Relaxed surfaces of Ta6Ru6Te23As (Cm)

Miller indices refer to the conventional cell with roughly a = 14.5 Å, b = 11.0 Å, c = 12.7 Å, beta = 102.8°. A slab's termination, or an adsorbate's site, needn't be the most stable one. Unless it was free, the lattice is the bulk crystal's, which may come from another functional.

A (100) slab (2 As, 12 Ru, 12 Ta and 46 Te atoms), relaxed in RPBE with the first 24 atoms held:
72
Lattice="10.9459 0 0 0 12.7092 0 0 0 26.3307" pbc="T T F"
As 0 10.658 10.416
Te 3.642 4.423 10.91
Te 7.303 4.423 10.91
Te 0 4.178 11.098
Te 3.572 10.719 11.104
Te 7.374 10.719 11.104
Te 1.934 1.337 11.477
Te 9.012 1.337 11.477
Te 5.473 1.264 11.682
Te 1.782 7.451 11.654
Te 5.473 7.478 11.678
Te 9.164 7.451 11.654
Te 5.473 11.279 14.649
Te 5.473 4.637 14.724
Te 1.761 11.244 14.749
Te 9.185 11.244 14.749
Te 1.952 4.632 14.918
Te 8.994 4.632 14.918
Te 0 1.782 15.32
Te 0 7.962 15.316
Te 3.654 7.965 15.322
Te 7.292 7.965 15.322
Te 3.612 1.547 15.499
Te 7.333 1.547 15.499
Te 0 0.294 7.433
Te 3.712 0.246 7.537
Te 7.234 0.246 7.537
Te 0 6.348 7.508
Te 3.523 6.348 7.699
Te 7.423 6.348 7.699
Te 5.473 3.488 8.102
Te 1.822 9.669 8.108
Te 5.473 9.664 8.08
Te 9.124 9.669 8.108
Te 1.86 3.257 8.278
Te 9.086 3.257 8.278
Ta 1.81 12.321 9.424
Ta 9.136 12.321 9.424
Ru 1.56 5.69 9.547
Ru 9.386 5.69 9.547
Ru 5.473 5.824 9.504
Ta 0 8.072 9.631
Ta 5.473 12.207 9.565
Ru 0 1.866 9.657
Ru 3.934 1.972 9.655
Ru 7.012 1.972 9.655
Ta 3.643 8.126 9.716
Ta 7.303 8.126 9.716
Ta 3.658 10.612 16.637
Ta 7.288 10.612 16.637
Ru 0 4.117 16.723
Ru 3.914 3.98 16.767
Ru 7.032 3.98 16.767
Ta 5.473 6.357 16.846
Ta 0 10.498 16.788
Ru 5.473 0.154 16.874
Ru 1.538 0.264 16.876
Ru 9.408 0.264 16.876
Ta 1.83 6.415 16.936
Ta 9.116 6.415 16.936
As 5.473 8.939 17.587
Te 1.827 2.714 18.135
Te 9.119 2.714 18.135
Te 5.473 2.469 18.316
Te 1.902 9.017 18.339
Te 9.044 9.017 18.339
Te 3.54 12.335 18.695
Te 7.406 12.335 18.695
Te 3.691 5.736 18.871
Te 7.254 5.736 18.871
Te 0 5.763 18.897
Te 0 12.264 18.902

A (100) slab (2 As, 12 Ru, 12 Ta and 46 Te atoms), relaxed in RPBE with the first 36 atoms held:
72
Lattice="10.9459 0 0 0 12.7092 0 0 0 26.3307" pbc="T T F"
Te 0 0.294 6.183
Te 3.712 0.246 6.287
Te 7.234 0.246 6.287
Te 0 6.348 6.258
Te 3.523 6.348 6.449
Te 7.423 6.348 6.449
Te 5.473 9.664 6.83
Te 5.473 3.488 6.852
Te 1.822 9.669 6.858
Te 9.124 9.669 6.858
Te 1.86 3.257 7.028
Te 9.086 3.257 7.028
Ta 1.81 12.321 8.174
Ta 9.136 12.321 8.174
Ru 1.56 5.69 8.297
Ru 9.386 5.69 8.297
Ru 5.473 5.824 8.254
Ta 5.473 12.207 8.315
Ru 0 1.866 8.407
Ru 3.934 1.972 8.405
Ru 7.012 1.972 8.405
Ta 0 8.072 8.381
Ta 3.643 8.126 8.466
Ta 7.303 8.126 8.466
As 0 10.658 9.166
Te 3.642 4.423 9.66
Te 7.303 4.423 9.66
Te 0 4.178 9.848
Te 3.572 10.719 9.854
Te 7.374 10.719 9.854
Te 1.934 1.337 10.227
Te 9.012 1.337 10.227
Te 5.473 1.264 10.432
Te 1.782 7.451 10.404
Te 5.473 7.478 10.428
Te 9.164 7.451 10.404
Te 5.473 11.286 15.599
Te 5.473 4.604 15.684
Te 1.749 11.238 15.716
Te 9.197 11.238 15.716
Te 1.944 4.624 15.896
Te 9.001 4.624 15.896
Te 0 1.767 16.304
Te 0 7.942 16.272
Te 3.64 7.937 16.27
Te 7.306 7.937 16.27
Te 3.606 1.529 16.464
Te 7.34 1.529 16.464
Ta 3.653 10.596 17.585
Ta 7.292 10.596 17.585
Ru 3.912 3.962 17.73
Ru 7.034 3.962 17.73
Ru 0 4.102 17.702
Ru 5.473 0.134 17.831
Ru 1.538 0.242 17.85
Ru 9.408 0.242 17.85
Ta 5.473 6.332 17.801
Ta 0 10.474 17.757
Ta 1.829 6.404 17.912
Ta 9.116 6.404 17.912
As 5.473 8.911 18.502
Te 1.831 2.693 19.108
Te 9.115 2.693 19.108
Te 5.473 2.447 19.274
Te 1.91 9.002 19.306
Te 9.036 9.002 19.306
Te 3.547 12.306 19.653
Te 7.399 12.306 19.653
Te 3.697 5.716 19.837
Te 7.249 5.716 19.837
Te 0 5.751 19.874
Te 0 12.24 19.874

A (100) slab (2 As, 12 Ru, 12 Ta and 46 Te atoms), relaxed in RPBE with the first 36 atoms held:
72
Lattice="10.9459 0 0 0 12.7092 0 0 0 26.3307" pbc="T T F"
Te 3.691 5.736 6.209
Te 7.254 5.736 6.209
Te 0 5.763 6.184
Te 0 12.264 6.179
Te 3.54 12.335 6.386
Te 7.406 12.335 6.386
Te 1.902 9.017 6.742
Te 9.044 9.017 6.742
Te 5.473 2.469 6.765
Te 1.827 2.714 6.946
Te 9.119 2.714 6.946
As 5.473 8.939 7.494
Ta 1.83 6.415 8.145
Ta 9.116 6.415 8.145
Ru 5.473 0.154 8.207
Ru 1.538 0.264 8.205
Ru 9.408 0.264 8.205
Ta 5.473 6.357 8.235
Ru 3.914 3.98 8.313
Ru 7.032 3.98 8.313
Ta 0 10.498 8.293
Ru 0 4.117 8.357
Ta 3.658 10.612 8.444
Ta 7.288 10.612 8.444
Te 3.612 1.547 9.582
Te 7.333 1.547 9.582
Te 0 1.782 9.761
Te 0 7.962 9.764
Te 3.654 7.965 9.759
Te 7.292 7.965 9.759
Te 1.952 4.632 10.163
Te 8.994 4.632 10.163
Te 1.761 11.244 10.332
Te 9.185 11.244 10.332
Te 5.473 4.637 10.357
Te 5.473 11.279 10.432
Te 5.473 1.28 15.6
Te 1.775 7.465 15.639
Te 5.473 7.498 15.602
Te 9.171 7.465 15.639
Te 1.926 1.347 15.821
Te 9.02 1.347 15.821
Te 0 4.196 16.202
Te 3.564 10.75 16.169
Te 7.382 10.75 16.169
Te 3.642 4.442 16.367
Te 7.304 4.442 16.367
As 0 10.66 16.974
Ru 0 1.883 17.643
Ru 3.935 1.99 17.625
Ru 7.011 1.99 17.625
Ta 3.644 8.152 17.563
Ta 7.302 8.152 17.563
Ru 1.562 5.71 17.746
Ru 9.384 5.71 17.746
Ta 0 8.081 17.675
Ta 5.473 12.223 17.717
Ru 5.473 5.85 17.773
Ta 1.82 12.345 17.888
Ta 9.126 12.345 17.888
Te 1.867 3.277 19.011
Te 9.079 3.277 19.011
Te 5.473 3.514 19.172
Te 1.834 9.685 19.204
Te 5.473 9.689 19.203
Te 9.112 9.685 19.204
Te 3.529 6.373 19.581
Te 7.417 6.373 19.581
Te 3.724 0.276 19.757
Te 7.222 0.276 19.757
Te 0 6.352 19.791
Te 0 0.324 19.875

A (100) slab with H added as an adsorbate (2 As, 1 H, 12 Ru, 12 Ta and 46 Te atoms), relaxed in RPBE with the first 36 atoms held:
73
Lattice="10.9459 0 0 0 12.7092 0 0 0 26.3307" pbc="T T F"
Te 0 0.294 6.183
Te 3.712 0.246 6.287
Te 7.234 0.246 6.287
Te 0 6.348 6.258
Te 3.523 6.348 6.449
Te 7.423 6.348 6.449
Te 5.473 9.664 6.83
Te 5.473 3.488 6.852
Te 1.822 9.669 6.858
Te 9.124 9.669 6.858
Te 1.86 3.257 7.028
Te 9.086 3.257 7.028
Ta 1.81 12.321 8.174
Ta 9.136 12.321 8.174
Ru 1.56 5.69 8.297
Ru 9.386 5.69 8.297
Ru 5.473 5.824 8.254
Ta 5.473 12.207 8.315
Ru 0 1.866 8.407
Ru 3.934 1.972 8.405
Ru 7.012 1.972 8.405
Ta 0 8.072 8.381
Ta 3.643 8.126 8.466
Ta 7.303 8.126 8.466
As 0 10.658 9.166
Te 3.642 4.423 9.66
Te 7.303 4.423 9.66
Te 0 4.178 9.848
Te 3.572 10.719 9.854
Te 7.374 10.719 9.854
Te 1.934 1.337 10.227
Te 9.012 1.337 10.227
Te 5.473 1.264 10.432
Te 1.782 7.451 10.404
Te 5.473 7.478 10.428
Te 9.164 7.451 10.404
Te 5.473 4.527 15.615
Te 1.759 11.096 15.645
Te 5.473 11.098 15.571
Te 9.187 11.096 15.645
Te 1.947 4.47 15.813
Te 8.999 4.47 15.813
Te 3.625 7.814 16.115
Te 7.321 7.814 16.115
Te 0 1.624 16.218
Te 0 7.808 16.221
Te 3.62 1.399 16.392
Te 7.326 1.399 16.392
Ta 3.645 10.42 17.53
Ta 7.301 10.42 17.53
Ru 3.92 3.856 17.647
Ru 7.026 3.856 17.647
Ru 0 3.969 17.613
Ta 5.473 6.301 17.722
Ta 0 10.359 17.686
Ru 1.546 0.107 17.769
Ru 9.4 0.107 17.769
Ta 1.837 6.264 17.819
Ta 9.109 6.264 17.819
Ru 5.473 12.708 17.77
As 5.473 8.804 18.752
Te 1.841 2.572 19.023
Te 9.104 2.572 19.023
Te 5.473 2.332 19.195
Te 1.89 8.866 19.232
Te 9.056 8.866 19.232
Te 3.542 12.165 19.578
Te 7.404 12.165 19.578
Te 3.701 5.618 19.746
Te 7.245 5.618 19.746
Te 0 5.618 19.78
Te 0 12.133 19.796
H 5.473 9.001 20.274

A (100) slab with H added as an adsorbate (2 As, 1 H, 12 Ru, 12 Ta and 46 Te atoms), relaxed in RPBE with the first 36 atoms held:
73
Lattice="10.9459 0 0 0 12.7092 0 0 0 26.3307" pbc="T T F"
Te 0 0.294 6.183
Te 3.712 0.246 6.287
Te 7.234 0.246 6.287
Te 0 6.348 6.258
Te 3.523 6.348 6.449
Te 7.423 6.348 6.449
Te 5.473 9.664 6.83
Te 5.473 3.488 6.852
Te 1.822 9.669 6.858
Te 9.124 9.669 6.858
Te 1.86 3.257 7.028
Te 9.086 3.257 7.028
Ta 1.81 12.321 8.174
Ta 9.136 12.321 8.174
Ru 1.56 5.69 8.297
Ru 9.386 5.69 8.297
Ru 5.473 5.824 8.254
Ta 5.473 12.207 8.315
Ru 0 1.866 8.407
Ru 3.934 1.972 8.405
Ru 7.012 1.972 8.405
Ta 0 8.072 8.381
Ta 3.643 8.126 8.466
Ta 7.303 8.126 8.466
As 0 10.658 9.166
Te 3.642 4.423 9.66
Te 7.303 4.423 9.66
Te 0 4.178 9.848
Te 3.572 10.719 9.854
Te 7.374 10.719 9.854
Te 1.934 1.337 10.227
Te 9.012 1.337 10.227
Te 5.473 1.264 10.432
Te 1.782 7.451 10.404
Te 5.473 7.478 10.428
Te 9.164 7.451 10.404
Te 5.058 11.573 15.639
Te 5.036 4.873 15.656
Te 1.302 11.52 15.697
Te 8.724 11.479 15.759
Te 1.494 4.895 15.86
Te 8.55 4.91 15.868
Te 3.16 8.212 16.247
Te 10.484 2.032 16.274
Te 6.864 8.227 16.32
Te 10.485 8.214 16.264
Te 3.17 1.8 16.45
Te 6.887 1.813 16.458
Ta 3.185 10.9 17.581
Ru 3.465 4.238 17.699
Ru 6.586 4.246 17.717
Ru 10.497 4.373 17.677
Ta 6.826 10.84 17.671
Ru 5.033 0.444 17.843
Ru 1.091 0.531 17.824
Ru 8.95 0.53 17.841
Ta 5.019 6.593 17.774
Ta 10.503 10.757 17.753
Ta 1.372 6.664 17.885
Ta 8.682 6.657 17.91
As 4.84 9.124 18.484
Te 1.386 2.969 19.072
Te 8.667 2.978 19.087
H 6.433 9.685 19.129
Te 5.023 2.746 19.268
Te 8.749 9.229 19.346
Te 1.469 9.251 19.293
Te 3.085 12.589 19.658
Te 6.963 12.611 19.685
Te 3.238 5.967 19.81
Te 6.787 6.001 19.828
Te 10.509 5.995 19.865
Te 10.509 12.534 19.859

A (100) slab with H added as an adsorbate (2 As, 1 H, 12 Ru, 12 Ta and 46 Te atoms), relaxed in RPBE with the first 36 atoms held:
73
Lattice="10.9459 0 0 0 12.7092 0 0 0 26.3307" pbc="T T F"
Te 0 0.294 6.183
Te 3.712 0.246 6.287
Te 7.234 0.246 6.287
Te 0 6.348 6.258
Te 3.523 6.348 6.449
Te 7.423 6.348 6.449
Te 5.473 9.664 6.83
Te 5.473 3.488 6.852
Te 1.822 9.669 6.858
Te 9.124 9.669 6.858
Te 1.86 3.257 7.028
Te 9.086 3.257 7.028
Ta 1.81 12.321 8.174
Ta 9.136 12.321 8.174
Ru 1.56 5.69 8.297
Ru 9.386 5.69 8.297
Ru 5.473 5.824 8.254
Ta 5.473 12.207 8.315
Ru 0 1.866 8.407
Ru 3.934 1.972 8.405
Ru 7.012 1.972 8.405
Ta 0 8.072 8.381
Ta 3.643 8.126 8.466
Ta 7.303 8.126 8.466
As 0 10.658 9.166
Te 3.642 4.423 9.66
Te 7.303 4.423 9.66
Te 0 4.178 9.848
Te 3.572 10.719 9.854
Te 7.374 10.719 9.854
Te 1.934 1.337 10.227
Te 9.012 1.337 10.227
Te 5.473 1.264 10.432
Te 1.782 7.451 10.404
Te 5.473 7.478 10.428
Te 9.164 7.451 10.404
Te 1.871 4.353 15.639
Te 5.489 10.902 15.58
Te 1.749 10.764 15.708
Te 9.201 10.801 15.706
Te 5.407 4.061 15.871
Te 9.202 4.187 15.876
Te 3.703 7.533 16.214
Te 10.917 7.543 16.18
Te 0.078 1.279 16.251
Te 7.308 7.499 16.285
Te 3.453 1.082 16.363
Te 7.453 1.122 16.4
Ta 3.676 10.158 17.558
Ta 7.292 10.18 17.575
Ru 3.334 3.522 17.688
Ru 0.313 3.612 17.652
Ru 7.359 3.554 17.722
Ta 10.94 10.003 17.74
Ru 5.469 12.508 17.75
Ta 5.475 5.875 17.844
Ta 1.838 6.081 17.763
Ru 9.458 12.533 17.82
Ta 9.13 5.99 17.87
Ru 1.528 12.47 17.861
As 5.495 8.479 18.479
Te 5.389 2.217 18.839
Te 9.3 2.262 19.095
Te 1.738 2.086 19.267
Te 1.931 8.572 19.268
Te 9.024 8.566 19.284
Te 3.615 11.869 19.614
Te 7.381 11.962 19.582
Te 3.608 5.294 19.771
Te 7.305 5.265 19.822
Te 0.068 5.353 19.775
Te 10.921 11.721 19.876
H 5.301 2.203 20.552

A (100) slab with CO added as an adsorbate (2 As, 1 C, 1 O, 12 Ru, 12 Ta and 46 Te atoms), relaxed in RPBE with the first 36 atoms held:
74
Lattice="10.9459 0 0 0 12.7092 0 0 0 26.3307" pbc="T T F"
Te 3.691 5.736 6.209
Te 7.254 5.736 6.209
Te 0 5.763 6.184
Te 0 12.264 6.179
Te 3.54 12.335 6.386
Te 7.406 12.335 6.386
Te 1.902 9.017 6.742
Te 9.044 9.017 6.742
Te 5.473 2.469 6.765
Te 1.827 2.714 6.946
Te 9.119 2.714 6.946
As 5.473 8.939 7.494
Ta 1.83 6.415 8.145
Ta 9.116 6.415 8.145
Ru 5.473 0.154 8.207
Ru 1.538 0.264 8.205
Ru 9.408 0.264 8.205
Ta 5.473 6.357 8.235
Ru 3.914 3.98 8.313
Ru 7.032 3.98 8.313
Ta 0 10.498 8.293
Ru 0 4.117 8.357
Ta 3.658 10.612 8.444
Ta 7.288 10.612 8.444
Te 3.612 1.547 9.582
Te 7.333 1.547 9.582
Te 0 1.782 9.761
Te 0 7.962 9.764
Te 3.654 7.965 9.759
Te 7.292 7.965 9.759
Te 1.952 4.632 10.163
Te 8.994 4.632 10.163
Te 1.761 11.244 10.332
Te 9.185 11.244 10.332
Te 5.473 4.637 10.357
Te 5.473 11.279 10.432
Te 5.473 0.937 15.534
Te 5.473 7.153 15.537
Te 1.776 7.12 15.572
Te 9.17 7.12 15.572
Te 1.927 1.003 15.753
Te 9.019 1.003 15.753
Te 0 3.852 16.133
Te 3.564 10.405 16.101
Te 7.382 10.405 16.101
Te 3.642 4.097 16.301
Te 7.304 4.097 16.301
As 0 10.316 16.906
Ta 3.643 7.806 17.497
Ta 7.303 7.806 17.497
Ru 0 1.539 17.575
Ru 3.935 1.646 17.559
Ru 7.011 1.646 17.559
Ta 0 7.736 17.605
Ta 5.473 11.876 17.649
Ru 1.562 5.365 17.678
Ru 9.384 5.365 17.678
Ru 5.473 5.503 17.707
Ta 1.819 11.999 17.819
Ta 9.126 11.999 17.819
Te 1.867 2.931 18.944
Te 9.079 2.931 18.944
Te 5.473 3.168 19.107
Te 1.833 9.339 19.134
Te 5.473 9.34 19.135
Te 9.113 9.339 19.134
Te 3.528 6.026 19.514
Te 7.418 6.026 19.514
Te 0 6.007 19.723
Te 3.723 12.637 19.689
Te 7.223 12.637 19.689
Te 0 12.689 19.805
C 5.473 12.705 24.159
O 5.473 1.122 24.333

A (100) slab with CO added as an adsorbate (2 As, 1 C, 1 O, 12 Ru, 12 Ta and 46 Te atoms), relaxed in RPBE with the first 36 atoms held:
74
Lattice="10.9459 0 0 0 12.7092 0 0 0 26.3307" pbc="T T F"
Te 0 0.294 6.183
Te 3.712 0.246 6.287
Te 7.234 0.246 6.287
Te 0 6.348 6.258
Te 3.523 6.348 6.449
Te 7.423 6.348 6.449
Te 5.473 9.664 6.83
Te 5.473 3.488 6.852
Te 1.822 9.669 6.858
Te 9.124 9.669 6.858
Te 1.86 3.257 7.028
Te 9.086 3.257 7.028
Ta 1.81 12.321 8.174
Ta 9.136 12.321 8.174
Ru 1.56 5.69 8.297
Ru 9.386 5.69 8.297
Ru 5.473 5.824 8.254
Ta 5.473 12.207 8.315
Ru 0 1.866 8.407
Ru 3.934 1.972 8.405
Ru 7.012 1.972 8.405
Ta 0 8.072 8.381
Ta 3.643 8.126 8.466
Ta 7.303 8.126 8.466
As 0 10.658 9.166
Te 3.642 4.423 9.66
Te 7.303 4.423 9.66
Te 0 4.178 9.848
Te 3.572 10.719 9.854
Te 7.374 10.719 9.854
Te 1.934 1.337 10.227
Te 9.012 1.337 10.227
Te 5.473 1.264 10.432
Te 1.782 7.451 10.404
Te 5.473 7.478 10.428
Te 9.164 7.451 10.404
Te 5.502 10.946 15.581
Te 5.502 4.261 15.664
Te 1.779 10.895 15.697
Te 9.225 10.895 15.697
Te 1.974 4.281 15.873
Te 9.03 4.28 15.873
Te 0.029 1.424 16.281
Te 0.029 7.597 16.25
Te 3.669 7.595 16.252
Te 7.336 7.595 16.251
Te 3.635 1.187 16.444
Te 7.369 1.187 16.444
Ta 3.682 10.256 17.566
Ta 7.322 10.256 17.566
Ru 3.94 3.621 17.709
Ru 7.064 3.621 17.709
Ru 0.029 3.76 17.68
Ta 0.029 10.132 17.737
Ta 5.502 5.991 17.78
Ru 5.502 12.503 17.812
Ru 1.567 12.611 17.829
Ru 9.437 12.61 17.828
Ta 1.858 6.062 17.889
Ta 9.146 6.062 17.889
As 5.502 8.572 18.479
Te 1.86 2.353 19.087
Te 9.145 2.352 19.087
Te 5.502 2.107 19.254
Te 1.938 8.662 19.285
Te 9.066 8.662 19.285
Te 3.575 11.967 19.634
Te 7.429 11.967 19.634
Te 0.029 5.41 19.85
Te 3.726 5.377 19.814
Te 7.279 5.377 19.815
Te 0.029 11.9 19.853
O 2.06 4.204 24.052
C 2.418 3.13 24.186

A (100) slab (2 As, 12 Ru, 12 Ta and 46 Te atoms), relaxed in RPBE with the first 36 atoms held:
72
Lattice="10.9459 0 0 0 12.7092 0 0 0 26.3307" pbc="T T F"
Te 0 0.294 6.183
Te 3.712 0.246 6.287
Te 7.234 0.246 6.287
Te 0 6.348 6.258
Te 3.523 6.348 6.449
Te 7.423 6.348 6.449
Te 5.473 9.664 6.83
Te 5.473 3.488 6.852
Te 1.822 9.669 6.858
Te 9.124 9.669 6.858
Te 1.86 3.257 7.028
Te 9.086 3.257 7.028
Ta 1.81 12.321 8.174
Ta 9.136 12.321 8.174
Ru 1.56 5.69 8.297
Ru 9.386 5.69 8.297
Ru 5.473 5.824 8.254
Ta 5.473 12.207 8.315
Ru 0 1.866 8.407
Ru 3.934 1.972 8.405
Ru 7.012 1.972 8.405
Ta 0 8.072 8.381
Ta 3.643 8.126 8.466
Ta 7.303 8.126 8.466
As 0 10.658 9.166
Te 3.642 4.423 9.66
Te 7.303 4.423 9.66
Te 0 4.178 9.848
Te 3.572 10.719 9.854
Te 7.374 10.719 9.854
Te 1.934 1.337 10.227
Te 9.012 1.337 10.227
Te 5.473 1.264 10.432
Te 1.782 7.451 10.404
Te 5.473 7.478 10.428
Te 9.164 7.451 10.404
Te 5.502 10.946 15.581
Te 5.502 4.261 15.664
Te 1.779 10.895 15.697
Te 9.225 10.895 15.697
Te 1.974 4.281 15.873
Te 9.03 4.28 15.873
Te 0.029 1.424 16.281
Te 0.029 7.597 16.25
Te 3.669 7.595 16.252
Te 7.336 7.595 16.251
Te 3.635 1.187 16.444
Te 7.369 1.187 16.444
Ta 3.682 10.256 17.566
Ta 7.322 10.256 17.566
Ru 3.94 3.621 17.709
Ru 7.064 3.621 17.709
Ru 0.029 3.76 17.68
Ta 0.029 10.132 17.737
Ta 5.502 5.991 17.78
Ru 5.502 12.503 17.812
Ru 1.567 12.611 17.829
Ru 9.437 12.61 17.828
Ta 1.858 6.062 17.889
Ta 9.146 6.062 17.889
As 5.502 8.572 18.479
Te 1.86 2.353 19.087
Te 9.145 2.352 19.087
Te 5.502 2.107 19.254
Te 1.938 8.662 19.285
Te 9.066 8.662 19.285
Te 3.575 11.967 19.634
Te 7.429 11.967 19.634
Te 0.029 5.41 19.85
Te 3.726 5.377 19.814
Te 7.279 5.377 19.815
Te 0.029 11.9 19.853
